Relaxed structures from a DFT study of the etch step (*N)SnF3 + HF(g) + H2O(g) → *NH + H2O(g) + SnF4(g) (HF breaking the last Sn-N back bond, with H2O as the proton's relay; once the site has reacted with 2 HF; Sn in place of the reacting Si atom; the site also has a dative bond to *NH; the site also has a dative bond to *NH2) on β-Si3N4(0001) with 6.0 NH2 and 6.0 NH per nm²

They can include metastable forms, forms that only their symmetry keeps from distorting, and reference structures, such as a clean host or a free molecule. Many lattices were held, and may come from another functional. Learned potentials proposed many of the starting structures, and made any amorphous part.

A slab (4 F, 48 H, 68 N, 1 O, 44 Si and 1 Sn atoms), relaxed in r2SCAN+rVV10 with the first 60 atoms held:
166
Lattice="13.1581 0 0 -6.5791 11.3953 0 0 0 25" pbc="T T F"
H 10.907 0.976 6
H 6.859 1.361 6
H 1.971 1.461 6
H 4.328 4.775 6
H 0.28 5.159 6
H 8.55 5.26 6
H -2.251 8.573 6
H 6.859 8.958 6
H 1.971 9.058 6
H 4.546 1.866 6.36
H -0.657 2.727 6.36
H 9.269 3.005 6.359
H -2.033 5.664 6.36
H 5.922 6.525 6.36
H 2.689 6.803 6.359
H 4.546 9.463 6.36
H -0.657 10.323 6.36
H -3.89 10.602 6.359
N 8.772 0 7.197
Si 10.487 0.212 7.197
Si 7.731 1.379 7.197
Si 1.52 2.207 7.197
N -0.203 2.392 7.197
N 4.609 2.426 7.197
N 8.752 2.779 7.197
N 2.193 3.798 7.197
Si 3.908 4.011 7.197
Si 1.152 5.177 7.197
Si 8.099 6.006 7.197
N -1.97 6.225 7.197
N 6.376 6.191 7.197
N 2.173 6.577 7.197
N -4.386 7.597 7.197
Si -2.672 7.809 7.197
Si 7.731 8.975 7.197
Si 1.52 9.804 7.197
N -0.203 9.989 7.197
N 4.609 10.023 7.197
N -4.406 10.375 7.197
N 4.386 0 8.649
N 10.985 1.02 8.649
N 1.97 1.372 8.649
N 6.783 1.406 8.649
Si 5.059 1.591 8.649
Si -1.152 2.42 8.649
Si 9.251 3.586 8.649
N -2.193 3.799 8.649
N 4.406 4.818 8.649
N 0.203 5.205 8.649
N 8.549 5.171 8.649
Si -1.52 5.389 8.649
Si 5.427 6.218 8.649
Si 2.672 7.384 8.649
N 4.386 7.597 8.649
N -2.173 8.617 8.649
N 1.97 8.969 8.649
N 6.782 9.003 8.649
Si 5.059 9.188 8.649
Si -1.152 10.017 8.649
Si -3.908 11.183 8.649
N 8.783 0.001 10.121
Si 10.499 0.198 10.108
Si 7.742 1.383 10.098
Si 1.496 2.219 10.106
N -0.23 2.4 10.126
N 4.6 2.41 10.093
N 8.754 2.788 10.089
Si 3.917 4.005 10.107
Si 1.156 5.185 10.113
Si 8.077 6.009 10.098
N -1.945 6.235 10.08
N 6.357 6.195 10.089
N 2.179 6.584 10.093
N 8.775 7.588 10.113
Si -2.667 7.807 10.101
Si 7.737 8.963 10.096
Si 1.51 9.807 10.101
N -0.213 9.992 10.089
N 4.632 10.017 10.096
N -4.371 10.35 10.083
N 2.194 3.78 10.152
N 6.809 1.414 11.546
Si -1.258 2.469 11.532
Si 9.201 3.626 11.541
N 4.391 4.82 11.545
Si -1.505 5.422 11.54
N -2.182 8.618 11.547
N 1.951 8.976 11.548
N 6.806 9.012 11.549
N 4.414 0.024 11.622
H 0.857 0.707 11.61
N 11.006 1.001 11.58
N 1.762 1.204 11.582
Si 5.102 1.613 11.555
N 10.911 3.856 11.569
N 0.216 5.19 11.568
N 8.499 5.186 11.55
Si 5.412 6.208 11.553
Si 2.674 7.41 11.55
N 4.39 7.602 11.629
Si 5.089 9.18 11.556
Si -1.151 10.001 11.554
Si -3.831 11.089 11.551
N 4.588 2.494 12.906
N 8.734 2.735 12.916
N 6.411 6.207 12.933
N -2.011 6.281 12.909
N 2.174 6.56 12.938
N -0.16 10.004 12.936
N 4.578 10.047 12.927
N -4.339 10.248 12.921
Si 10.452 0.189 13.04
Si 7.716 1.367 13.028
Si 3.906 4.054 13.034
Si 1.165 5.195 13.046
Si 8.1 6.006 13.024
Si -2.696 7.842 13.037
Si 7.725 8.942 13.03
Si 1.534 9.797 13.02
N -0.47 2.598 13.107
N 8.765 7.581 13.138
N 2.175 11.393 13.136
N 2.214 3.856 13.236
H -0.552 3.567 13.465
H -2.334 5.654 13.642
H 2.928 6.521 13.628
H -0.52 10.648 13.64
H 4.384 1.876 13.69
H 9.256 3.013 13.739
H 6.024 6.805 13.662
H 4.281 9.414 13.667
Sn 1.489 2.027 13.763
H -1.118 2.078 13.751
H -4.059 10.704 13.785
F 0.462 0.396 14.262
N 6.764 1.289 14.446
N 4.359 4.961 14.43
N 0.119 5.143 14.407
N 8.643 5.179 14.444
N 6.746 8.89 14.441
N 2.097 8.998 14.434
N 10.943 0.97 14.503
N -2.178 8.492 14.535
F 3.027 1.063 14.573
H -0.506 5.907 14.616
H 1.788 8.058 14.633
H -1.205 8.762 14.59
H 5.342 5.022 14.656
H 6.294 9.762 14.68
H 6.187 2.048 14.786
H 8.091 4.401 14.784
H 11.79 0.637 14.954
H -2.747 9.195 14.987
H 7.185 0.814 15.233
H 10.228 1.217 15.171
H 0.458 4.654 15.226
H 8.857 5.806 15.211
H 7.243 8.531 15.248
H 3.851 4.644 15.25
H 2.153 9.562 15.271
F 1.063 2.683 15.64
F 5.578 2.999 16.497
H 2.385 2.82 16.552
H 4.632 2.979 16.719
O 3.17 3.026 17.12
H 2.881 3.67 17.77

A slab (4 F, 48 H, 68 N, 1 O, 44 Si and 1 Sn atoms), relaxed in r2SCAN+rVV10 with the first 60 atoms held:
166
Lattice="13.1581 0 0 -6.5791 11.3953 0 0 0 25" pbc="T T F"
H 10.907 0.976 6
H 6.859 1.361 6
H 1.971 1.461 6
H 4.328 4.775 6
H 0.28 5.159 6
H 8.55 5.26 6
H -2.251 8.573 6
H 6.859 8.958 6
H 1.971 9.058 6
H 4.546 1.866 6.36
H -0.657 2.727 6.36
H 9.269 3.005 6.359
H -2.033 5.664 6.36
H 5.922 6.525 6.36
H 2.689 6.803 6.359
H 4.546 9.463 6.36
H -0.657 10.323 6.36
H -3.89 10.602 6.359
N 8.772 0 7.197
Si 10.487 0.212 7.197
Si 7.731 1.379 7.197
Si 1.52 2.207 7.197
N -0.203 2.392 7.197
N 4.609 2.426 7.197
N 8.752 2.779 7.197
N 2.193 3.798 7.197
Si 3.908 4.011 7.197
Si 1.152 5.177 7.197
Si 8.099 6.006 7.197
N -1.97 6.225 7.197
N 6.376 6.191 7.197
N 2.173 6.577 7.197
N -4.386 7.597 7.197
Si -2.672 7.809 7.197
Si 7.731 8.975 7.197
Si 1.52 9.804 7.197
N -0.203 9.989 7.197
N 4.609 10.023 7.197
N -4.406 10.375 7.197
N 4.386 0 8.649
N 10.985 1.02 8.649
N 1.97 1.372 8.649
N 6.783 1.406 8.649
Si 5.059 1.591 8.649
Si -1.152 2.42 8.649
Si 9.251 3.586 8.649
N -2.193 3.799 8.649
N 4.406 4.818 8.649
N 0.203 5.205 8.649
N 8.549 5.171 8.649
Si -1.52 5.389 8.649
Si 5.427 6.218 8.649
Si 2.672 7.384 8.649
N 4.386 7.597 8.649
N -2.173 8.617 8.649
N 1.97 8.969 8.649
N 6.782 9.003 8.649
Si 5.059 9.188 8.649
Si -1.152 10.017 8.649
Si -3.908 11.183 8.649
N 8.783 0.001 10.122
Si 10.5 0.198 10.108
Si 7.742 1.383 10.098
Si 1.496 2.219 10.105
N -0.23 2.4 10.126
N 4.6 2.41 10.093
N 8.754 2.788 10.088
Si 3.918 4.005 10.108
Si 1.155 5.186 10.114
Si 8.077 6.009 10.098
N -1.944 6.235 10.08
N 6.357 6.195 10.089
N 2.178 6.585 10.093
N 8.775 7.588 10.114
Si -2.666 7.807 10.101
Si 7.738 8.963 10.096
Si 1.51 9.807 10.1
N -0.213 9.993 10.089
N 4.632 10.017 10.096
N -4.371 10.349 10.083
N 2.194 3.781 10.154
N 6.809 1.416 11.547
Si -1.258 2.47 11.532
Si 9.201 3.626 11.54
N 4.393 4.818 11.546
N 8.499 5.185 11.55
Si -1.505 5.422 11.54
Si 2.673 7.41 11.55
N -2.181 8.618 11.547
N 1.952 8.976 11.547
N 6.806 9.012 11.549
N 4.416 0.025 11.623
H 0.858 0.706 11.609
N 11.008 1.001 11.581
N 1.763 1.204 11.581
Si 5.102 1.615 11.556
N 10.911 3.856 11.569
N 0.216 5.19 11.569
Si 5.411 6.208 11.553
N 4.389 7.602 11.628
Si 5.089 9.179 11.555
Si -1.149 10.002 11.554
Si -3.829 11.088 11.551
N 4.587 2.495 12.908
N 8.737 2.734 12.916
N 6.414 6.215 12.928
N -2.013 6.281 12.91
N 2.176 6.559 12.937
N -0.158 10.006 12.935
N 4.577 10.044 12.927
N -4.334 10.246 12.92
Si 10.455 0.188 13.04
Si 7.717 1.367 13.028
Si 3.908 4.057 13.04
Si 1.165 5.196 13.047
Si 8.1 6.007 13.023
Si -2.695 7.843 13.038
Si 7.727 8.942 13.03
Si 1.536 9.798 13.02
N -0.471 2.602 13.106
N 8.766 7.581 13.142
N 2.178 11.393 13.137
N 2.215 3.858 13.248
H -0.549 3.57 13.466
H -2.347 5.653 13.639
H 2.932 6.52 13.624
H -0.514 10.656 13.636
H 4.38 1.877 13.693
H 9.284 2.987 13.731
H 6.028 6.815 13.655
H 4.273 9.411 13.664
Sn 1.486 2.023 13.756
H -1.118 2.084 13.751
H -4.06 10.706 13.783
F 0.455 0.39 14.239
N 6.766 1.285 14.445
N 4.37 4.971 14.423
N 0.113 5.147 14.404
N 8.637 5.175 14.442
N 6.748 8.89 14.441
N 2.1 8.998 14.433
N 10.942 0.971 14.504
N -2.173 8.496 14.533
F 3.02 1.059 14.571
H 5.352 5.05 14.643
H -0.513 5.913 14.601
H 1.788 8.058 14.629
H -1.199 8.763 14.579
H 6.287 9.76 14.673
H 6.164 2.024 14.782
H 8.105 4.372 14.752
H 11.794 0.646 14.951
H -2.735 9.212 14.972
H 7.182 0.806 15.232
H 10.224 1.202 15.175
H 0.462 4.683 15.234
H 8.816 5.792 15.225
H 3.848 4.724 15.257
H 7.252 8.546 15.25
H 2.146 9.562 15.27
F 1.026 2.661 15.633
F 5.429 2.819 16.506
H 2.3 3.079 16.473
H 4.489 3.007 16.666
O 3.065 3.473 16.971
H 2.854 3.373 17.903

A slab (46 H, 68 N and 44 Si atoms), relaxed in r2SCAN+rVV10 with the first 60 atoms held:
158
Lattice="13.1581 0 0 -6.5791 11.3953 0 0 0 25" pbc="T T F"
H 10.907 0.976 6
H 6.859 1.361 6
H 1.971 1.461 6
H 4.328 4.775 6
H 0.28 5.159 6
H 8.55 5.26 6
H -2.251 8.573 6
H 6.859 8.958 6
H 1.971 9.058 6
H 4.546 1.866 6.36
H -0.657 2.727 6.36
H 9.269 3.005 6.359
H -2.033 5.664 6.36
H 5.922 6.525 6.36
H 2.689 6.803 6.359
H 4.546 9.463 6.36
H -0.657 10.323 6.36
H -3.89 10.602 6.359
N 8.772 0 7.197
Si 10.487 0.212 7.197
Si 7.731 1.379 7.197
Si 1.52 2.207 7.197
N -0.203 2.392 7.197
N 4.609 2.426 7.197
N 8.752 2.779 7.197
N 2.193 3.798 7.197
Si 3.908 4.011 7.197
Si 1.152 5.177 7.197
Si 8.099 6.006 7.197
N -1.97 6.225 7.197
N 6.376 6.191 7.197
N 2.173 6.577 7.197
N -4.386 7.597 7.197
Si -2.672 7.809 7.197
Si 7.731 8.975 7.197
Si 1.52 9.804 7.197
N -0.203 9.989 7.197
N 4.609 10.023 7.197
N -4.406 10.375 7.197
N 4.386 0 8.649
N 10.985 1.02 8.649
N 1.97 1.372 8.649
N 6.783 1.406 8.649
Si 5.059 1.591 8.649
Si -1.152 2.42 8.649
Si 9.251 3.586 8.649
N -2.193 3.799 8.649
N 4.406 4.818 8.649
N 0.203 5.205 8.649
N 8.549 5.171 8.649
Si -1.52 5.389 8.649
Si 5.427 6.218 8.649
Si 2.672 7.384 8.649
N 4.386 7.597 8.649
N -2.173 8.617 8.649
N 1.97 8.969 8.649
N 6.782 9.003 8.649
Si 5.059 9.188 8.649
Si -1.152 10.017 8.649
Si -3.908 11.183 8.649
N 8.772 0.007 10.125
Si 10.492 0.202 10.102
Si 7.739 1.397 10.101
Si 1.505 2.213 10.086
N -0.222 2.4 10.094
N 4.636 2.422 10.095
N 8.763 2.797 10.098
Si 3.915 3.997 10.106
Si 1.16 5.187 10.112
Si 8.084 6 10.103
N -1.947 6.211 10.1
N 6.357 6.181 10.098
N 2.177 6.595 10.098
N 8.772 7.588 10.13
Si -2.665 7.793 10.101
Si 7.74 8.979 10.101
Si 1.509 9.814 10.096
N -0.215 9.983 10.093
N 4.619 10.013 10.095
N -4.384 10.365 10.089
N 2.195 3.801 10.152
N 2.05 1.34 11.431
Si 5.075 1.574 11.547
Si 2.672 7.423 11.544
N 1.963 8.991 11.547
Si -3.883 11.171 11.543
N 10.977 1.001 11.562
N 6.794 1.418 11.554
Si -1.165 2.395 11.562
Si 9.255 3.603 11.562
N 4.392 4.806 11.571
N 0.233 5.197 11.585
N 8.542 5.178 11.558
Si -1.494 5.385 11.566
Si 5.414 6.21 11.56
N 4.391 7.605 11.646
N -2.172 8.6 11.554
N 6.8 9.028 11.559
Si 5.081 9.195 11.56
Si -1.147 9.989 11.558
N -2.177 3.797 11.66
N -2.167 11.375 11.665
H 2.284 1.965 12.197
N 4.535 2.448 12.92
N 8.747 2.728 12.939
H 0.626 2.836 12.949
N 6.431 6.226 12.929
N -2.027 6.258 12.934
N 2.159 6.592 12.942
N -0.152 9.981 12.945
N 4.562 10.063 12.941
Si 10.456 0.234 13.03
H 0.224 1.291 12.963
Si 7.719 1.365 13.015
N -0.186 2.226 12.972
Si 8.125 6.026 13.012
Si -2.684 7.835 13.021
Si 7.723 8.99 13.03
Si 1.542 9.798 13.022
N -4.43 10.378 12.962
Si 3.931 4.042 13.053
Si 1.142 5.242 13.076
N -4.388 7.621 13.179
N 2.176 11.391 13.178
N 2.216 3.897 13.312
H 9.507 2.653 13.62
H -2.447 5.629 13.62
H 2.904 6.583 13.637
H 6.085 6.893 13.62
H 4.173 9.423 13.634
H -0.509 10.643 13.634
H 4.302 1.816 13.68
H -3.706 10.362 13.679
H 2.034 3.4 14.181
N 10.857 1.16 14.424
N 6.716 1.312 14.429
N 8.687 5.194 14.42
N -2.24 8.725 14.434
N 6.717 8.893 14.433
N 2.11 8.993 14.445
H 11.761 1.616 14.474
H 8.395 4.233 14.538
N 4.453 4.868 14.462
N 0.235 5.276 14.535
H -0.511 5.963 14.524
H 6.15 2.131 14.614
H 5.421 5.09 14.63
H 1.759 8.066 14.643
H -1.255 8.895 14.588
H 6.08 9.663 14.587
H -0.175 4.387 14.803
H 10.514 0.825 15.313
H 7.226 1.045 15.262
H 3.883 4.856 15.293
H 8.612 5.717 15.283
H -2.693 8.404 15.28
H 7.228 8.675 15.279
H 2.091 9.574 15.273

A slab (46 H, 68 N and 44 Si atoms), relaxed in r2SCAN+rVV10 with the first 60 atoms held:
158
Lattice="13.1581 0 0 -6.5791 11.3953 0 0 0 25" pbc="T T F"
H 10.907 0.976 6
H 6.859 1.361 6
H 1.971 1.461 6
H 4.328 4.775 6
H 0.28 5.159 6
H 8.55 5.26 6
H -2.251 8.573 6
H 6.859 8.958 6
H 1.971 9.058 6
H 4.546 1.866 6.36
H -0.657 2.727 6.36
H 9.269 3.005 6.359
H -2.033 5.664 6.36
H 5.922 6.525 6.36
H 2.689 6.803 6.359
H 4.546 9.463 6.36
H -0.657 10.323 6.36
H -3.89 10.602 6.359
N 8.772 0 7.197
Si 10.487 0.212 7.197
Si 7.731 1.379 7.197
Si 1.52 2.207 7.197
N -0.203 2.392 7.197
N 4.609 2.426 7.197
N 8.752 2.779 7.197
N 2.193 3.798 7.197
Si 3.908 4.011 7.197
Si 1.152 5.177 7.197
Si 8.099 6.006 7.197
N -1.97 6.225 7.197
N 6.376 6.191 7.197
N 2.173 6.577 7.197
N -4.386 7.597 7.197
Si -2.672 7.809 7.197
Si 7.731 8.975 7.197
Si 1.52 9.804 7.197
N -0.203 9.989 7.197
N 4.609 10.023 7.197
N -4.406 10.375 7.197
N 4.386 0 8.649
N 10.985 1.02 8.649
N 1.97 1.372 8.649
N 6.783 1.406 8.649
Si 5.059 1.591 8.649
Si -1.152 2.42 8.649
Si 9.251 3.586 8.649
N -2.193 3.799 8.649
N 4.406 4.818 8.649
N 0.203 5.205 8.649
N 8.549 5.171 8.649
Si -1.52 5.389 8.649
Si 5.427 6.218 8.649
Si 2.672 7.384 8.649
N 4.386 7.597 8.649
N -2.173 8.617 8.649
N 1.97 8.969 8.649
N 6.782 9.003 8.649
Si 5.059 9.188 8.649
Si -1.152 10.017 8.649
Si -3.908 11.183 8.649
N 8.77 0.004 10.125
Si 10.491 0.201 10.101
Si 7.74 1.395 10.1
Si 1.5 2.216 10.089
N -0.224 2.391 10.101
N 4.631 2.419 10.096
N 8.761 2.797 10.098
Si 3.919 4.001 10.11
Si 1.16 5.189 10.112
Si 8.087 6.003 10.101
N -1.953 6.211 10.097
N 6.362 6.189 10.091
N 2.183 6.592 10.097
N 8.774 7.59 10.132
Si -2.664 7.795 10.101
Si 7.739 8.979 10.101
Si 1.509 9.809 10.098
N -0.215 9.984 10.092
N 4.619 10.013 10.094
N -4.389 10.368 10.089
N 2.197 3.801 10.154
N 2.031 1.341 11.448
Si 5.079 1.573 11.545
Si 2.676 7.412 11.549
N 1.959 8.98 11.55
Si -3.886 11.168 11.543
N 10.977 1.002 11.555
N 6.796 1.422 11.555
Si -1.167 2.403 11.573
Si 9.253 3.605 11.561
N 4.424 4.802 11.57
N 0.225 5.218 11.577
N 8.54 5.18 11.557
Si -1.498 5.387 11.562
Si 5.424 6.217 11.553
N 4.393 7.605 11.642
N -2.167 8.6 11.554
N 6.803 9.031 11.56
Si 5.082 9.195 11.558
Si -1.148 9.991 11.556
N -2.184 3.801 11.662
N -2.17 11.378 11.659
H 2.449 1.982 12.116
N 4.507 2.436 12.913
N 8.751 2.729 12.941
N 6.44 6.249 12.921
N -2.03 6.255 12.936
N 2.183 6.555 12.941
N -0.151 9.991 12.942
N 4.564 10.06 12.938
Si 10.466 0.233 13.025
Si 7.725 1.364 13.013
H 0.554 1.698 13.002
N -0.248 2.311 12.999
Si 8.129 6.033 13.01
Si -2.678 7.836 13.022
Si 7.727 8.992 13.03
Si 1.543 9.8 13.017
N -4.416 10.372 12.962
Si 3.96 4.054 13.063
Si 1.143 5.205 13.053
N -4.381 7.625 13.182
N 2.179 11.391 13.171
N 2.268 3.947 13.355
H 9.512 2.657 13.62
H 1.902 3.041 13.6
H -0.224 3.093 13.643
H -2.476 5.622 13.603
H 2.94 6.528 13.623
H 6.096 6.923 13.607
H 4.167 9.423 13.63
H -0.508 10.656 13.629
H 4.32 1.812 13.69
H -3.682 10.343 13.669
N 6.715 1.321 14.425
N 0.107 5.105 14.425
N 8.683 5.196 14.417
N -2.229 8.728 14.433
N 6.72 8.898 14.432
N 2.108 8.983 14.432
N 10.827 1.12 14.461
H 8.404 4.23 14.528
N 4.528 4.892 14.451
H -0.646 5.773 14.51
H 11.771 1.451 14.594
H 6.169 2.153 14.611
H 5.504 5.114 14.568
H 1.778 8.04 14.589
H -1.243 8.895 14.581
H 6.077 9.666 14.576
H 10.409 0.754 15.306
H 7.225 1.053 15.259
H 4.048 4.699 15.318
H 0.582 4.948 15.303
H 8.61 5.713 15.282
H -2.678 8.405 15.28
H 7.23 8.691 15.282
H 2.06 9.537 15.277

A slab (46 H, 68 N and 44 Si atoms), relaxed in r2SCAN+rVV10 with the first 60 atoms held:
158
Lattice="13.1581 0 0 -6.5791 11.3953 0 0 0 25" pbc="T T F"
H 10.907 0.976 6
H 6.859 1.361 6
H 1.971 1.461 6
H 4.328 4.775 6
H 0.28 5.159 6
H 8.55 5.26 6
H -2.251 8.573 6
H 6.859 8.958 6
H 1.971 9.058 6
H 4.546 1.866 6.36
H -0.657 2.727 6.36
H 9.269 3.005 6.359
H -2.033 5.664 6.36
H 5.922 6.525 6.36
H 2.689 6.803 6.359
H 4.546 9.463 6.36
H -0.657 10.323 6.36
H -3.89 10.602 6.359
N 8.772 0 7.197
Si 10.487 0.212 7.197
Si 7.731 1.379 7.197
Si 1.52 2.207 7.197
N -0.203 2.392 7.197
N 4.609 2.426 7.197
N 8.752 2.779 7.197
N 2.193 3.798 7.197
Si 3.908 4.011 7.197
Si 1.152 5.177 7.197
Si 8.099 6.006 7.197
N -1.97 6.225 7.197
N 6.376 6.191 7.197
N 2.173 6.577 7.197
N -4.386 7.597 7.197
Si -2.672 7.809 7.197
Si 7.731 8.975 7.197
Si 1.52 9.804 7.197
N -0.203 9.989 7.197
N 4.609 10.023 7.197
N -4.406 10.375 7.197
N 4.386 0 8.649
N 10.985 1.02 8.649
N 1.97 1.372 8.649
N 6.783 1.406 8.649
Si 5.059 1.591 8.649
Si -1.152 2.42 8.649
Si 9.251 3.586 8.649
N -2.193 3.799 8.649
N 4.406 4.818 8.649
N 0.203 5.205 8.649
N 8.549 5.171 8.649
Si -1.52 5.389 8.649
Si 5.427 6.218 8.649
Si 2.672 7.384 8.649
N 4.386 7.597 8.649
N -2.173 8.617 8.649
N 1.97 8.969 8.649
N 6.782 9.003 8.649
Si 5.059 9.188 8.649
Si -1.152 10.017 8.649
Si -3.908 11.183 8.649
N 8.773 0.009 10.122
Si 10.493 0.203 10.103
Si 7.74 1.398 10.101
Si 1.506 2.213 10.087
N -0.221 2.4 10.093
N 4.636 2.422 10.093
N 8.763 2.799 10.099
Si 3.916 3.998 10.11
Si 1.159 5.186 10.113
Si 8.083 6 10.104
N -1.947 6.21 10.101
N 6.355 6.181 10.1
N 2.177 6.595 10.098
N 8.771 7.587 10.13
Si -2.665 7.792 10.101
Si 7.74 8.979 10.101
Si 1.51 9.817 10.094
N -0.214 9.982 10.091
N 4.619 10.013 10.095
N -4.385 10.365 10.088
N 2.196 3.801 10.153
N 2.05 1.339 11.431
Si 5.075 1.568 11.541
Si 2.672 7.429 11.538
N 1.967 8.998 11.545
Si -3.883 11.17 11.541
N 10.979 1.002 11.562
N 6.795 1.416 11.553
Si -1.162 2.397 11.563
Si 9.257 3.604 11.563
N 4.389 4.805 11.579
N 0.235 5.196 11.589
N 8.54 5.178 11.559
Si -1.492 5.384 11.567
Si 5.411 6.208 11.562
N 4.39 7.607 11.649
N -2.171 8.597 11.553
N 6.8 9.03 11.559
Si 5.081 9.197 11.56
Si -1.148 9.986 11.556
N -2.176 3.798 11.659
N -2.167 11.37 11.655
H 2.292 1.96 12.198
N 4.528 2.434 12.907
N 8.749 2.73 12.939
N 6.428 6.234 12.934
N -2.027 6.257 12.936
N 2.145 6.607 12.934
N -0.153 9.981 12.943
N 4.562 10.065 12.942
Si 10.455 0.237 13.03
H 0.224 1.292 12.968
Si 7.718 1.369 13.017
N -0.184 2.227 12.973
H 0.629 2.837 12.963
Si 8.123 6.027 13.013
Si -2.684 7.834 13.021
Si 7.725 8.992 13.028
Si 1.54 9.802 13.019
N -4.428 10.378 12.961
Si 3.938 4.025 13.066
Si 1.143 5.247 13.081
N -4.388 7.622 13.178
N 2.175 11.393 13.179
N 2.222 3.912 13.332
H 9.505 2.658 13.624
H -2.453 5.627 13.618
H 6.096 6.921 13.614
H 4.182 9.424 13.638
H -0.51 10.645 13.63
H 4.345 1.818 13.692
H 2.841 6.685 13.669
H -3.704 10.363 13.678
H 2.053 3.432 14.212
N 10.859 1.158 14.426
N 6.716 1.327 14.431
N 8.683 5.198 14.422
N -2.241 8.725 14.434
N 6.715 8.898 14.431
H 11.761 1.619 14.468
H 8.391 4.237 14.546
N 4.535 4.674 14.538
N 0.241 5.306 14.542
H -0.529 5.965 14.512
N 2.095 8.993 14.451
H 6.159 2.151 14.626
H 5.476 5.04 14.557
H -1.257 8.902 14.587
H 6.085 9.676 14.58
H 1.677 8.099 14.672
H -0.126 4.417 14.866
H 3.919 5.196 15.142
H 10.535 0.809 15.317
H 7.226 1.055 15.263
H 8.606 5.724 15.282
H -2.691 8.405 15.281
H 7.228 8.69 15.279
H 2.081 9.596 15.265
